Relaxed structures from a DFT study of these cases:
- a 2-atom Ru cluster on bare RuO2(110)
- a single Ru adatom on bare RuO2(110)
- a 3-atom Ru cluster on bare RuO2(110)
- a 4-atom Ru cluster on bare RuO2(110)
- a 5-atom Ru cluster on bare RuO2(110)
- a 6-atom Ru cluster on bare RuO2(110)

They can include metastable forms and reference structures, such as a clean host or a free molecule. Learned potentials proposed many of the starting structures, and made any amorphous part.

A slab (O72Ru39, net moment 3.3 μB), relaxed in RPBE with the first 36 atoms held:
111
Lattice="11.253 0 0 -4.1649 10.4539 0 0 0 27.3" pbc="T T F"
O 0 0 2
O 8.684 1.742 2
O 6.114 3.484 2
O 3.544 5.227 2
O 0.975 6.969 2
O -1.595 8.711 2
O 2.367 0.725 3.229
Ru 4.342 0.871 3.229
Ru 9.968 0.871 3.229
O 6.316 1.017 3.229
O -0.202 2.467 3.229
Ru 1.772 2.613 3.229
Ru 7.399 2.613 3.229
O 3.747 2.759 3.229
O 8.481 4.21 3.229
Ru -0.797 4.356 3.229
Ru 4.829 4.356 3.229
O 1.177 4.502 3.229
O 5.912 5.952 3.229
Ru 2.259 6.098 3.229
Ru 7.886 6.098 3.229
O -1.393 6.244 3.229
O 3.342 7.694 3.229
Ru -0.31 7.84 3.229
Ru 5.316 7.84 3.229
O 7.291 7.986 3.229
O 0.772 9.437 3.229
Ru -2.88 9.582 3.229
Ru 2.747 9.582 3.229
O 4.721 9.728 3.229
O 0 0 4.457
O 8.684 1.742 4.457
O 6.114 3.484 4.457
O 3.544 5.227 4.457
O 0.975 6.969 4.457
O -1.595 8.711 4.457
O 4.341 0.873 5.144
O 1.772 2.613 5.144
O -0.796 4.353 5.144
O 7.886 6.093 5.148
O 5.316 7.84 5.15
O 2.747 9.587 5.148
Ru 5.627 0.004 6.387
O 1.97 0.14 6.441
Ru 3.055 1.742 6.388
O -0.594 1.881 6.441
O 4.139 3.345 6.441
Ru 0.489 3.485 6.388
O 1.574 5.087 6.441
Ru 9.171 5.223 6.387
O 5.514 5.37 6.44
O -0.993 6.83 6.448
Ru 6.592 6.972 6.399
O 2.951 7.113 6.439
O 7.682 8.567 6.439
Ru 4.041 8.708 6.399
O 0.373 8.851 6.448
O 5.118 10.31 6.44
O 6.717 1.606 6.451
Ru 8.691 1.741 6.474
Ru 6.107 3.486 6.474
O 8.081 3.62 6.451
Ru 3.546 5.23 6.47
Ru 0.98 6.968 6.475
Ru -1.6 8.712 6.475
Ru 7.087 10.451 6.47
O 7.883 6.086 7.64
O 2.749 9.594 7.64
O 4.337 0.882 7.653
O 1.772 2.613 7.658
O -0.792 4.344 7.653
O 5.316 7.84 7.682
O 3.557 5.245 8.436
O 0.985 6.972 8.443
O -1.605 8.708 8.443
O 7.075 10.436 8.436
O 8.697 1.756 8.456
O 6.101 3.47 8.456
Ru 1.772 2.613 9.547
Ru 7.951 6.097 9.535
Ru 2.682 9.583 9.535
Ru 4.307 0.877 9.553
Ru -0.762 4.349 9.553
O 2.35 0.747 9.734
O 6.272 0.995 9.739
O 8.526 4.232 9.739
O 1.195 4.479 9.734
O -1.357 6.21 9.672
O 3.31 7.746 9.712
Ru 5.316 7.84 9.724
O 7.322 7.934 9.712
O 0.737 9.47 9.672
Ru 10.005 0.892 9.766
O -0.161 2.489 9.756
Ru 7.399 2.613 9.791
O 3.705 2.737 9.755
Ru 4.792 4.334 9.766
O 6.001 5.933 9.809
Ru 2.275 6.104 9.787
Ru -0.31 7.84 9.752
Ru -2.896 9.577 9.787
O 4.632 9.748 9.809
O 8.688 1.769 10.899
O 6.11 3.458 10.9
O 0.97 6.968 10.87
O -1.591 8.712 10.87
O 3.481 5.251 11.233
O -4.101 10.43 11.233
Ru 5.081 6.251 11.64
Ru 5.552 9.429 11.64
Ru 5.317 7.84 13.188

A slab (O72Ru40, net moment 3.4 μB), relaxed in PBEsol with the first 36 atoms held:
112
Lattice="11.253 0 0 -4.1649 10.4539 0 0 0 27.3" pbc="T T F"
O 0 0 2
O 8.684 1.742 2
O 6.114 3.484 2
O 3.544 5.227 2
O 0.975 6.969 2
O -1.595 8.711 2
O 2.367 0.725 3.229
Ru 4.342 0.871 3.229
Ru 9.968 0.871 3.229
O 6.316 1.017 3.229
O -0.202 2.467 3.229
Ru 1.772 2.613 3.229
Ru 7.399 2.613 3.229
O 3.747 2.759 3.229
O 8.481 4.21 3.229
Ru -0.797 4.356 3.229
Ru 4.829 4.356 3.229
O 1.177 4.502 3.229
O 5.912 5.952 3.229
Ru 2.259 6.098 3.229
Ru 7.886 6.098 3.229
O -1.393 6.244 3.229
O 3.342 7.694 3.229
Ru -0.31 7.84 3.229
Ru 5.316 7.84 3.229
O 7.291 7.986 3.229
O 0.772 9.437 3.229
Ru -2.88 9.582 3.229
Ru 2.747 9.582 3.229
O 4.721 9.728 3.229
O 0 0 4.457
O 8.684 1.742 4.457
O 6.114 3.484 4.457
O 3.544 5.227 4.457
O 0.975 6.969 4.457
O -1.595 8.711 4.457
O 4.343 0.873 5.115
O 1.76 2.62 5.106
O -0.804 4.359 5.111
O 7.892 6.093 5.111
O 5.328 7.833 5.106
O 2.745 9.58 5.115
Ru 5.626 -0.001 6.324
Ru 3.055 1.745 6.315
Ru 0.478 3.49 6.316
Ru -2.083 5.226 6.33
Ru 6.61 6.962 6.316
Ru 4.032 8.707 6.315
Ru 0 -0.001 6.396
O 1.971 0.137 6.371
O 6.713 1.601 6.366
Ru 8.682 1.742 6.395
O -0.601 1.878 6.371
O 4.145 3.346 6.369
Ru 6.115 3.483 6.389
O 8.083 3.622 6.374
O 1.576 5.089 6.37
Ru 3.544 5.226 6.399
O 5.511 5.363 6.37
O -0.995 6.831 6.375
Ru 0.973 6.969 6.389
O 2.943 7.107 6.369
O 7.689 8.575 6.37
Ru -1.594 8.711 6.395
O 0.375 8.852 6.367
O 5.117 10.315 6.371
O 4.307 0.893 7.537
O 1.763 2.617 7.521
O 5.325 7.835 7.52
O 2.78 9.559 7.538
O -0.806 4.36 7.557
O 7.894 6.092 7.557
O 8.724 1.759 8.321
O 6.12 3.527 8.31
O 3.544 5.226 8.333
O 0.967 6.925 8.311
O -1.637 8.692 8.321
O -4.165 10.453 8.331
O 6.325 1.04 9.148
O 0.762 9.411 9.151
Ru 1.754 2.62 9.382
Ru -0.812 4.361 9.432
Ru 7.898 6.09 9.432
Ru 5.333 7.831 9.381
Ru 4.377 0.83 9.517
Ru 7.386 2.621 9.531
Ru -0.299 7.831 9.532
Ru 2.71 9.62 9.517
O 2.38 0.771 9.559
Ru 9.963 0.845 9.595
O -0.203 2.493 9.583
O 3.696 2.739 9.565
O 8.479 4.211 9.616
Ru 4.815 4.347 9.595
O 1.147 4.492 9.58
O 5.94 5.96 9.578
Ru 2.272 6.104 9.595
O -1.392 6.239 9.616
O 3.391 7.713 9.565
O 7.29 7.958 9.584
Ru -2.877 9.605 9.595
O 4.707 9.679 9.558
O 3.544 5.226 10.676
O 7.087 10.452 10.676
O 8.551 1.516 10.831
O 5.955 3.253 10.812
O 1.133 7.2 10.813
O -1.464 8.935 10.832
Ru 7.125 0.541 11.722
Ru 5.183 1.616 11.706
Ru 1.902 8.837 11.707
Ru -0.04 9.913 11.722

A slab (O72Ru40, net moment 2.3 μB), relaxed in PBEsol with the first 36 atoms held:
112
Lattice="11.253 0 0 -4.1649 10.4539 0 0 0 27.3" pbc="T T F"
O 0 0 2
O 8.684 1.742 2
O 6.114 3.484 2
O 3.544 5.227 2
O 0.975 6.969 2
O -1.595 8.711 2
O 2.367 0.725 3.229
Ru 4.342 0.871 3.229
Ru 9.968 0.871 3.229
O 6.316 1.017 3.229
O -0.202 2.467 3.229
Ru 1.772 2.613 3.229
Ru 7.399 2.613 3.229
O 3.747 2.759 3.229
O 8.481 4.21 3.229
Ru -0.797 4.356 3.229
Ru 4.829 4.356 3.229
O 1.177 4.502 3.229
O 5.912 5.952 3.229
Ru 2.259 6.098 3.229
Ru 7.886 6.098 3.229
O -1.393 6.244 3.229
O 3.342 7.694 3.229
Ru -0.31 7.84 3.229
Ru 5.316 7.84 3.229
O 7.291 7.986 3.229
O 0.772 9.437 3.229
Ru -2.88 9.582 3.229
Ru 2.747 9.582 3.229
O 4.721 9.728 3.229
O 0 0 4.457
O 8.684 1.742 4.457
O 6.114 3.484 4.457
O 3.544 5.227 4.457
O 0.975 6.969 4.457
O -1.595 8.711 4.457
O 4.342 0.875 5.106
O 1.757 2.618 5.104
O -0.805 4.355 5.111
O 7.887 6.092 5.111
O 5.332 7.834 5.107
O 2.752 9.582 5.107
Ru 5.627 0 6.306
Ru 3.055 1.75 6.304
Ru 0.481 3.49 6.315
Ru -2.082 5.228 6.328
Ru 6.607 6.964 6.318
Ru 4.042 8.714 6.31
Ru 0.004 0.005 6.393
O 1.972 0.139 6.368
O 6.715 1.601 6.374
Ru 8.681 1.744 6.4
O -0.603 1.882 6.376
O 4.144 3.351 6.374
Ru 6.111 3.484 6.403
O 8.079 3.623 6.386
O 1.575 5.091 6.367
Ru 3.541 5.232 6.404
O 5.512 5.363 6.388
O -0.991 6.83 6.37
Ru 0.978 6.971 6.391
O 2.945 7.112 6.37
O 7.686 8.576 6.361
Ru -1.597 8.711 6.386
O 0.375 8.851 6.37
O 5.122 10.32 6.379
O 4.316 0.882 7.517
O 1.769 2.616 7.519
O 5.328 7.838 7.534
O 2.765 9.563 7.519
O -0.804 4.358 7.554
O 7.894 6.095 7.551
O 8.703 1.751 8.345
O 6.088 3.469 8.342
O 3.519 5.225 8.344
O 0.978 6.952 8.313
O -1.648 8.685 8.304
O -4.142 10.439 8.332
Ru 4.272 0.867 9.424
O 6.278 0.987 9.387
Ru 1.748 2.63 9.385
Ru -0.796 4.349 9.425
Ru 7.878 6.07 9.421
Ru 5.348 7.757 9.411
O 0.745 9.436 9.39
O 3.671 2.744 9.547
Ru -0.376 7.783 9.537
Ru 2.758 9.526 9.453
O 2.357 0.755 9.569
Ru 10.019 0.877 9.589
O -0.181 2.494 9.559
Ru 7.426 2.65 9.562
O 8.498 4.222 9.6
Ru 4.774 4.325 9.614
O 1.144 4.509 9.591
O 5.935 5.896 9.577
Ru 2.254 6.124 9.619
O -1.42 6.194 9.593
O 3.404 7.677 9.556
O 7.293 7.931 9.608
Ru -2.873 9.564 9.621
O 4.771 9.635 9.614
O 3.525 5.23 10.686
O -1.541 8.77 10.726
O -4.136 10.438 10.714
O 8.809 1.864 10.879
O 5.955 3.339 10.879
O 1.067 7.209 10.853
Ru 8.181 0.132 11.343
Ru 5.976 1.409 11.276
Ru 1.116 9.132 11.349
Ru 2.362 10.172 12.906

A slab (O72Ru40, net moment 4.4 μB), relaxed in PBEsol with the first 36 atoms held:
112
Lattice="11.253 0 0 -4.1649 10.4539 0 0 0 27.3" pbc="T T F"
O 0 0 2
O 8.684 1.742 2
O 6.114 3.484 2
O 3.544 5.227 2
O 0.975 6.969 2
O -1.595 8.711 2
O 2.367 0.725 3.229
Ru 4.342 0.871 3.229
Ru 9.968 0.871 3.229
O 6.316 1.017 3.229
O -0.202 2.467 3.229
Ru 1.772 2.613 3.229
Ru 7.399 2.613 3.229
O 3.747 2.759 3.229
O 8.481 4.21 3.229
Ru -0.797 4.356 3.229
Ru 4.829 4.356 3.229
O 1.177 4.502 3.229
O 5.912 5.952 3.229
Ru 2.259 6.098 3.229
Ru 7.886 6.098 3.229
O -1.393 6.244 3.229
O 3.342 7.694 3.229
Ru -0.31 7.84 3.229
Ru 5.316 7.84 3.229
O 7.291 7.986 3.229
O 0.772 9.437 3.229
Ru -2.88 9.582 3.229
Ru 2.747 9.582 3.229
O 4.721 9.728 3.229
O 0 0 4.457
O 8.684 1.742 4.457
O 6.114 3.484 4.457
O 3.544 5.227 4.457
O 0.975 6.969 4.457
O -1.595 8.711 4.457
O 4.34 0.871 5.113
O 1.771 2.609 5.113
O -0.81 4.362 5.106
O 7.878 6.1 5.11
O 5.321 7.833 5.11
O 2.756 9.571 5.106
Ru 3.055 1.739 6.322
Ru 0.484 3.481 6.314
Ru 9.16 5.23 6.314
Ru 6.599 6.966 6.329
Ru 4.038 8.702 6.314
Ru 1.462 10.451 6.314
O 1.969 0.137 6.364
O 6.711 1.602 6.367
Ru 8.681 1.739 6.403
O -0.602 1.877 6.369
O 4.141 3.341 6.362
Ru 6.111 3.483 6.391
O 8.081 3.618 6.37
O 1.575 5.084 6.369
Ru 3.543 5.223 6.397
O 5.511 5.362 6.376
O -0.995 6.83 6.368
Ru 0.973 6.966 6.4
O 2.941 7.102 6.371
O 7.687 8.57 6.372
Ru -1.598 8.709 6.396
O 0.371 8.848 6.371
O 5.117 10.315 6.367
Ru 7.087 10.45 6.39
O 4.371 0.843 7.537
O 1.738 2.633 7.537
O -0.806 4.359 7.516
O 2.751 9.572 7.517
O 7.876 6.101 7.555
O 5.322 7.831 7.555
O 8.678 1.737 8.333
O 6.148 3.497 8.31
O 3.539 5.263 8.32
O 0.972 6.962 8.331
O -1.598 8.662 8.319
O 7.045 10.429 8.308
O 2.343 0.701 9.159
O 3.762 2.77 9.157
Ru -0.814 4.361 9.378
Ru 7.868 6.102 9.432
Ru 5.324 7.823 9.432
Ru 2.755 9.563 9.378
Ru 4.29 0.885 9.519
Ru 1.814 2.584 9.52
Ru 4.836 4.342 9.529
Ru -2.897 9.582 9.524
Ru 9.965 0.88 9.593
O 6.31 0.957 9.56
O -0.205 2.514 9.557
Ru 7.391 2.592 9.595
O 8.476 4.234 9.572
O 1.133 4.465 9.556
O 5.909 5.943 9.605
Ru 2.235 6.08 9.596
O -1.422 6.225 9.576
O 3.362 7.7 9.576
Ru -0.294 7.843 9.594
O 7.284 7.982 9.602
O 0.807 9.459 9.553
O 4.717 9.691 9.573
O 8.679 1.736 10.675
O 0.97 6.963 10.676
O 0.156 0.224 10.81
O 5.948 3.245 10.816
O 3.378 5.011 10.829
O -1.441 8.911 10.822
Ru 3.123 0.14 11.721
Ru 1.389 1.518 11.721
Ru 4.71 1.946 11.715
Ru 2.976 3.324 11.717

A slab (O72Ru40, net moment 3.2 μB), relaxed in PBEsol with the first 36 atoms held:
112
Lattice="11.253 0 0 -4.1649 10.4539 0 0 0 27.3" pbc="T T F"
O 0 0 2
O 8.684 1.742 2
O 6.114 3.484 2
O 3.544 5.227 2
O 0.975 6.969 2
O -1.595 8.711 2
O 2.367 0.725 3.229
Ru 4.342 0.871 3.229
Ru 9.968 0.871 3.229
O 6.316 1.017 3.229
O -0.202 2.467 3.229
Ru 1.772 2.613 3.229
Ru 7.399 2.613 3.229
O 3.747 2.759 3.229
O 8.481 4.21 3.229
Ru -0.797 4.356 3.229
Ru 4.829 4.356 3.229
O 1.177 4.502 3.229
O 5.912 5.952 3.229
Ru 2.259 6.098 3.229
Ru 7.886 6.098 3.229
O -1.393 6.244 3.229
O 3.342 7.694 3.229
Ru -0.31 7.84 3.229
Ru 5.316 7.84 3.229
O 7.291 7.986 3.229
O 0.772 9.437 3.229
Ru -2.88 9.582 3.229
Ru 2.747 9.582 3.229
O 4.721 9.728 3.229
O 0 0 4.457
O 8.684 1.742 4.457
O 6.114 3.484 4.457
O 3.544 5.227 4.457
O 0.975 6.969 4.457
O -1.595 8.711 4.457
O 4.343 0.878 5.105
O 1.758 2.618 5.102
O -0.804 4.355 5.109
O 7.887 6.092 5.109
O 5.334 7.836 5.106
O 2.751 9.582 5.105
Ru 5.626 0 6.305
Ru 3.056 1.749 6.304
Ru 0.481 3.49 6.313
Ru -2.081 5.227 6.325
Ru 6.606 6.964 6.315
Ru 4.042 8.716 6.306
Ru 0.004 0.005 6.394
O 1.972 0.138 6.368
O 6.716 1.601 6.377
Ru 8.681 1.745 6.405
O -0.603 1.883 6.375
O 4.143 3.353 6.376
Ru 6.111 3.484 6.407
O 8.078 3.624 6.387
O 1.576 5.093 6.368
Ru 3.541 5.233 6.409
O 5.511 5.362 6.389
O -0.99 6.829 6.371
Ru 0.979 6.971 6.393
O 2.946 7.113 6.368
O 7.688 8.577 6.362
Ru -1.596 8.71 6.394
O 0.374 8.851 6.37
O 5.122 10.321 6.378
O 4.315 0.879 7.517
O 1.77 2.618 7.517
O -0.803 4.357 7.55
O 7.894 6.096 7.547
O 5.327 7.838 7.528
O 2.765 9.562 7.517
O 8.705 1.755 8.347
O 6.084 3.471 8.341
O 3.517 5.228 8.344
O 0.981 6.961 8.311
O -1.646 8.684 8.31
O -4.136 10.441 8.325
Ru 4.273 0.871 9.424
O 6.278 0.991 9.393
Ru 1.749 2.635 9.385
Ru -0.794 4.355 9.421
Ru 7.884 6.072 9.42
Ru 5.346 7.762 9.404
O 0.748 9.443 9.405
O 3.67 2.747 9.542
O 3.407 7.679 9.55
Ru -0.365 7.787 9.541
Ru 2.762 9.532 9.45
O 2.357 0.76 9.568
Ru 10.025 0.88 9.581
O -0.179 2.498 9.555
Ru 7.426 2.655 9.562
O 8.5 4.229 9.602
Ru 4.775 4.33 9.612
O 1.144 4.515 9.588
O 5.941 5.901 9.566
Ru 2.253 6.129 9.621
O -1.416 6.2 9.583
O 7.285 7.93 9.595
Ru -2.882 9.568 9.621
O 4.774 9.64 9.6
O 3.525 5.231 10.68
O -1.572 8.749 10.703
O -4.137 10.436 10.727
O 8.815 1.876 10.867
O 5.948 3.347 10.883
O 1.081 7.21 10.869
Ru 8.206 0.142 11.331
Ru 5.993 1.419 11.281
Ru 1.154 9.124 11.359
Ru 2.401 10.18 12.902

A slab (O72Ru40, net moment 3.4 μB), relaxed in PBEsol with the first 36 atoms held:
112
Lattice="11.253 0 0 -4.1649 10.4539 0 0 0 27.3" pbc="T T F"
O 0 0 2
O 8.684 1.742 2
O 6.114 3.484 2
O 3.544 5.227 2
O 0.975 6.969 2
O -1.595 8.711 2
O 2.367 0.725 3.229
Ru 4.342 0.871 3.229
Ru 9.968 0.871 3.229
O 6.316 1.017 3.229
O -0.202 2.467 3.229
Ru 1.772 2.613 3.229
Ru 7.399 2.613 3.229
O 3.747 2.759 3.229
O 8.481 4.21 3.229
Ru -0.797 4.356 3.229
Ru 4.829 4.356 3.229
O 1.177 4.502 3.229
O 5.912 5.952 3.229
Ru 2.259 6.098 3.229
Ru 7.886 6.098 3.229
O -1.393 6.244 3.229
O 3.342 7.694 3.229
Ru -0.31 7.84 3.229
Ru 5.316 7.84 3.229
O 7.291 7.986 3.229
O 0.772 9.437 3.229
Ru -2.88 9.582 3.229
Ru 2.747 9.582 3.229
O 4.721 9.728 3.229
O 0 0 4.457
O 8.684 1.742 4.457
O 6.114 3.484 4.457
O 3.544 5.227 4.457
O 0.975 6.969 4.457
O -1.595 8.711 4.457
O 4.334 0.863 5.113
O 1.781 2.603 5.113
O -0.78 4.345 5.106
O 7.889 6.095 5.094
O 5.292 7.852 5.096
O 2.731 9.577 5.111
Ru 3.053 1.732 6.325
Ru 0.5 3.482 6.323
Ru -2.078 5.214 6.289
Ru 6.596 6.978 6.279
Ru 4.016 8.712 6.312
Ru 1.456 10.452 6.329
O 1.966 0.129 6.388
O 6.707 1.602 6.365
Ru 8.678 1.736 6.391
O -0.605 1.877 6.381
O 4.141 3.34 6.358
Ru 6.108 3.485 6.381
O 8.081 3.615 6.359
O 1.582 5.086 6.387
Ru 3.553 5.22 6.407
O 5.513 5.366 6.358
O -0.991 6.822 6.372
Ru 0.974 6.962 6.407
O 2.943 7.097 6.392
O 7.688 8.574 6.367
Ru -1.596 8.704 6.408
O 0.371 8.843 6.393
O 5.117 10.312 6.362
Ru 7.085 10.45 6.404
O -0.784 4.335 7.52
O 7.869 6.103 7.466
O 5.315 7.844 7.501
O 4.339 0.865 7.555
O 1.779 2.615 7.559
O 2.733 9.589 7.554
O 11.242 0.004 8.336
O 8.672 1.674 8.308
O 6.062 3.469 8.291
O -1.616 8.706 8.348
O 3.563 5.164 8.358
O 0.993 6.964 8.353
O 8.429 4.176 9.206
Ru 4.313 0.857 9.421
Ru 1.778 2.555 9.45
Ru 7.789 6.127 9.355
O -1.46 6.248 9.394
Ru 5.273 7.857 9.362
Ru 2.73 9.591 9.433
Ru 7.331 2.55 9.537
Ru -0.848 4.321 9.461
O 5.878 5.998 9.51
O 3.347 7.725 9.533
O 7.217 7.965 9.534
O 2.367 0.695 9.591
Ru 9.958 0.885 9.611
O 6.265 0.993 9.571
O -0.181 2.475 9.587
Ru 4.889 4.334 9.642
O 1.183 4.444 9.627
Ru 2.322 6.096 9.605
Ru -0.274 7.876 9.565
O 0.781 9.458 9.611
Ru -2.927 9.555 9.611
O 4.679 9.719 9.566
O 3.755 2.708 9.671
O 8.693 1.822 10.694
O 3.607 5.222 10.698
O 7.061 10.45 10.686
O 6.432 3.732 10.893
O 1.107 7.061 10.88
O -1.764 8.544 10.883
Ru 8.392 4.434 11.207
Ru -1.724 6.639 11.316
Ru 0.397 5.328 11.369
Ru -1.279 4.813 12.865

A slab (O72Ru40, net moment 7.1 μB), relaxed in r2SCAN+rVV10 with the first 36 atoms held:
112
Lattice="11.253 0 0 -4.1649 10.4539 0 0 0 27.3" pbc="T T F"
O 0 0 2
O 8.684 1.742 2
O 6.114 3.484 2
O 3.544 5.227 2
O 0.975 6.969 2
O -1.595 8.711 2
O 2.367 0.725 3.229
Ru 4.342 0.871 3.229
Ru 9.968 0.871 3.229
O 6.316 1.017 3.229
O -0.202 2.467 3.229
Ru 1.772 2.613 3.229
Ru 7.399 2.613 3.229
O 3.747 2.759 3.229
O 8.481 4.21 3.229
Ru -0.797 4.356 3.229
Ru 4.829 4.356 3.229
O 1.177 4.502 3.229
O 5.912 5.952 3.229
Ru 2.259 6.098 3.229
Ru 7.886 6.098 3.229
O -1.393 6.244 3.229
O 3.342 7.694 3.229
Ru -0.31 7.84 3.229
Ru 5.316 7.84 3.229
O 7.291 7.986 3.229
O 0.772 9.437 3.229
Ru -2.88 9.582 3.229
Ru 2.747 9.582 3.229
O 4.721 9.728 3.229
O 0 0 4.457
O 8.684 1.742 4.457
O 6.114 3.484 4.457
O 3.544 5.227 4.457
O 0.975 6.969 4.457
O -1.595 8.711 4.457
O 4.343 0.873 5.108
O 1.772 2.612 5.108
O -0.804 4.361 5.099
O 7.884 6.099 5.102
O 5.318 7.84 5.102
O 2.754 9.578 5.099
Ru 5.621 0.006 6.336
Ru 3.057 1.742 6.347
Ru 0.494 3.478 6.336
Ru 9.166 5.23 6.324
Ru 6.601 6.969 6.338
Ru 4.036 8.709 6.324
O 1.977 0.147 6.374
O 6.71 1.597 6.382
Ru 8.684 1.742 6.415
O -0.595 1.887 6.382
O 4.138 3.337 6.374
Ru 6.114 3.487 6.408
O 8.092 3.63 6.377
O 1.569 5.081 6.384
Ru 3.545 5.228 6.413
O 5.519 5.376 6.38
O -0.997 6.819 6.377
Ru 0.975 6.969 6.415
O 2.947 7.119 6.377
O 7.683 8.562 6.38
Ru -1.595 8.71 6.413
O 0.38 8.858 6.383
O 5.111 10.308 6.377
Ru -4.164 10.451 6.408
O 4.373 0.852 7.576
O 1.741 2.633 7.576
O -0.797 4.355 7.565
O 7.881 6.102 7.59
O 5.322 7.836 7.59
O 2.747 9.584 7.565
O 6.165 3.52 8.326
O 3.551 5.288 8.332
O -1.601 8.651 8.332
O 7.039 10.419 8.326
O 8.684 1.743 8.357
O 0.975 6.969 8.358
O 2.337 0.692 9.178
O 3.778 2.794 9.178
Ru -0.797 4.359 9.417
Ru 7.887 6.099 9.443
Ru 5.316 7.84 9.443
Ru 2.747 9.58 9.417
Ru 4.841 4.361 9.546
Ru -2.891 9.578 9.546
Ru 4.275 0.901 9.569
Ru 9.972 0.886 9.64
O 6.303 0.975 9.621
O -0.188 2.51 9.622
Ru 1.84 2.584 9.57
Ru 7.396 2.599 9.64
O 1.147 4.474 9.613
Ru 2.241 6.086 9.646
Ru -0.29 7.853 9.646
O 0.803 9.465 9.614
O 8.484 4.226 9.661
O 5.921 5.965 9.686
O -1.406 6.237 9.673
O 3.356 7.702 9.672
O 7.282 7.974 9.686
O 4.719 9.713 9.661
O 8.684 1.742 10.757
O 0.975 6.97 10.764
O 0.136 0.192 10.859
O 5.98 3.293 10.859
O 3.398 5.037 10.877
O -1.447 8.902 10.877
Ru 3.154 0.152 11.791
Ru 1.388 1.496 11.774
Ru 4.727 1.99 11.774
Ru 2.96 3.333 11.791

A slab (O72Ru40, net moment 4.7 μB), relaxed in RPBE with the first 36 atoms held:
112
Lattice="11.253 0 0 -4.1649 10.4539 0 0 0 27.3" pbc="T T F"
O 0 0 2
O 8.684 1.742 2
O 6.114 3.484 2
O 3.544 5.227 2
O 0.975 6.969 2
O -1.595 8.711 2
O 2.367 0.725 3.229
Ru 4.342 0.871 3.229
Ru 9.968 0.871 3.229
O 6.316 1.017 3.229
O -0.202 2.467 3.229
Ru 1.772 2.613 3.229
Ru 7.399 2.613 3.229
O 3.747 2.759 3.229
O 8.481 4.21 3.229
Ru -0.797 4.356 3.229
Ru 4.829 4.356 3.229
O 1.177 4.502 3.229
O 5.912 5.952 3.229
Ru 2.259 6.098 3.229
Ru 7.886 6.098 3.229
O -1.393 6.244 3.229
O 3.342 7.694 3.229
Ru -0.31 7.84 3.229
Ru 5.316 7.84 3.229
O 7.291 7.986 3.229
O 0.772 9.437 3.229
Ru -2.88 9.582 3.229
Ru 2.747 9.582 3.229
O 4.721 9.728 3.229
O 0 0 4.457
O 8.684 1.742 4.457
O 6.114 3.484 4.457
O 3.544 5.227 4.457
O 0.975 6.969 4.457
O -1.595 8.711 4.457
O -0.803 4.36 5.146
O 7.881 6.101 5.149
O 5.321 7.837 5.149
O 2.752 9.578 5.146
O 4.34 0.873 5.157
O 1.774 2.61 5.157
Ru 5.62 0.005 6.405
O 1.974 0.144 6.434
O 6.711 1.601 6.438
Ru 3.057 1.742 6.418
O -0.597 1.882 6.439
O 4.14 3.34 6.434
Ru 0.493 3.479 6.405
O 8.086 3.624 6.435
O 1.574 5.084 6.44
Ru 9.165 5.231 6.391
O 5.515 5.369 6.437
O -0.995 6.828 6.435
Ru 6.601 6.969 6.407
O 2.944 7.11 6.435
O 7.686 8.569 6.437
Ru 4.037 8.707 6.391
O 0.375 8.854 6.44
O 5.116 10.314 6.435
Ru 8.684 1.742 6.475
Ru 6.114 3.486 6.457
Ru 3.544 5.227 6.462
Ru 0.975 6.969 6.473
Ru -1.595 8.71 6.462
Ru -4.165 10.452 6.457
O -0.801 4.36 7.644
O 2.75 9.578 7.643
O 4.369 0.849 7.674
O 1.745 2.634 7.674
O 7.877 6.104 7.68
O 5.325 7.834 7.68
O 6.148 3.507 8.414
O 3.548 5.267 8.423
O -1.6 8.67 8.422
O 7.054 10.43 8.414
O 8.683 1.742 8.451
O 0.974 6.968 8.451
O 2.346 0.701 9.382
O 3.768 2.782 9.379
Ru -0.809 4.365 9.534
Ru 2.758 9.572 9.534
Ru 7.875 6.106 9.587
Ru 5.327 7.831 9.587
Ru 4.292 0.896 9.737
O 6.308 0.968 9.739
O -0.195 2.515 9.74
Ru 1.821 2.587 9.738
O 8.478 4.236 9.747
Ru 4.84 4.354 9.678
O 1.139 4.472 9.741
O 0.81 9.465 9.741
Ru -2.891 9.583 9.677
O 4.724 9.701 9.748
Ru 9.978 0.883 9.758
Ru 7.389 2.6 9.758
O 5.912 5.95 9.782
Ru 2.247 6.081 9.762
O -1.418 6.236 9.755
O 3.367 7.701 9.754
Ru -0.299 7.856 9.762
O 7.289 7.987 9.782
O 8.683 1.741 10.868
O 0.974 6.969 10.868
O 0.138 0.198 11.042
O 5.975 3.285 11.042
O 3.398 5.037 11.06
O -1.45 8.901 11.06
Ru 3.19 0.121 12.028
Ru 1.397 1.462 12.016
Ru 4.715 2.019 12.012
Ru 2.922 3.36 12.024
